Relaxed surfaces of LaIrBr (P-3m1)

Miller indices refer to the conventional cell with roughly a = 4.3 Å, c = 10.6 Å. A slab's termination, or an adsorbate's site, needn't be the most stable one. Unless it was free, the lattice is the bulk crystal's, which may come from another functional.

A (0001) slab (2 Br, 2 Ir and 2 La atoms), relaxed in r2SCAN:
6
Lattice="4.3558 0 0 -2.1779 3.7722 0 0 0 23.2715" pbc="T T F"
Br 0 2.515 7.816
La 0 0 9.706
Ir 2.178 1.257 11.588
Ir 0 2.515 11.683
La 0 0 13.565
Br 2.178 1.257 15.455

A (0001) slab with H added as an adsorbate (6 Br, 1 H, 6 Ir and 6 La atoms), relaxed in r2SCAN with the first 12 atoms held:
19
Lattice="0 7.5444 0 -6.5337 3.7722 0 0 0 23.2715" pbc="T T F"
Br -4.356 2.515 6.566
Br 0 2.515 6.566
Br -2.178 6.287 6.566
La 0 0 8.456
La -2.178 3.772 8.456
La -4.356 7.544 8.456
Ir -2.178 1.257 10.338
Ir -4.356 5.03 10.338
Ir 0 5.03 10.338
Ir -4.356 2.515 10.433
Ir 0 2.515 10.433
Ir -2.178 6.287 10.433
H -4.356 2.515 12.102
La -0.03 0.017 12.349
La -2.148 3.789 12.349
La -4.356 7.51 12.349
Br -2.161 1.248 14.245
Br -4.356 5.049 14.245
Br -0.017 5.02 14.245

A (0001) slab with CO added as an adsorbate (6 Br, 1 C, 6 Ir, 6 La and 1 O atoms), relaxed in r2SCAN with the first 12 atoms held:
20
Lattice="0 7.5444 0 -6.5337 3.7722 0 0 0 23.2715" pbc="T T F"
Br -4.356 2.515 6.566
Br 0 2.515 6.566
Br -2.178 6.287 6.566
La 0 0 8.456
La -2.178 3.772 8.456
La -4.356 7.544 8.456
Ir -2.178 1.257 10.338
Ir -4.356 5.03 10.338
Ir 0 5.03 10.338
Ir -4.356 2.515 10.433
Ir 0 2.515 10.433
Ir -2.178 6.287 10.433
La -0.002 0.001 12.311
La -2.178 3.77 12.31
La -4.354 7.545 12.31
Br -2.181 1.259 14.197
Br -4.353 5.03 14.199
Br -6.532 8.799 14.199
C -5.913 3.414 17.26
O -4.979 2.875 17.586

A (0001) slab with CO added as an adsorbate (6 Br, 1 C, 6 Ir, 6 La and 1 O atoms), relaxed in r2SCAN with the first 12 atoms held:
20
Lattice="0 7.5444 0 -6.5337 3.7722 0 0 0 23.2715" pbc="T T F"
Br -4.356 2.515 6.566
Br 0 2.515 6.566
Br -2.178 6.287 6.566
La 0 0 8.456
La -2.178 3.772 8.456
La -4.356 7.544 8.456
Ir -2.178 1.257 10.338
Ir -4.356 5.03 10.338
Ir 0 5.03 10.338
Ir -4.356 2.515 10.433
Ir 0 2.515 10.433
Ir -2.178 6.287 10.433
La -0.001 0.001 12.269
La -4.355 7.543 12.269
La -2.176 3.773 12.404
Br -4.558 5.146 14.195
Br -2.179 8.568 14.195
Br -6.323 8.923 14.193
C -2.16 3.782 15.467
O -2.155 3.785 16.594
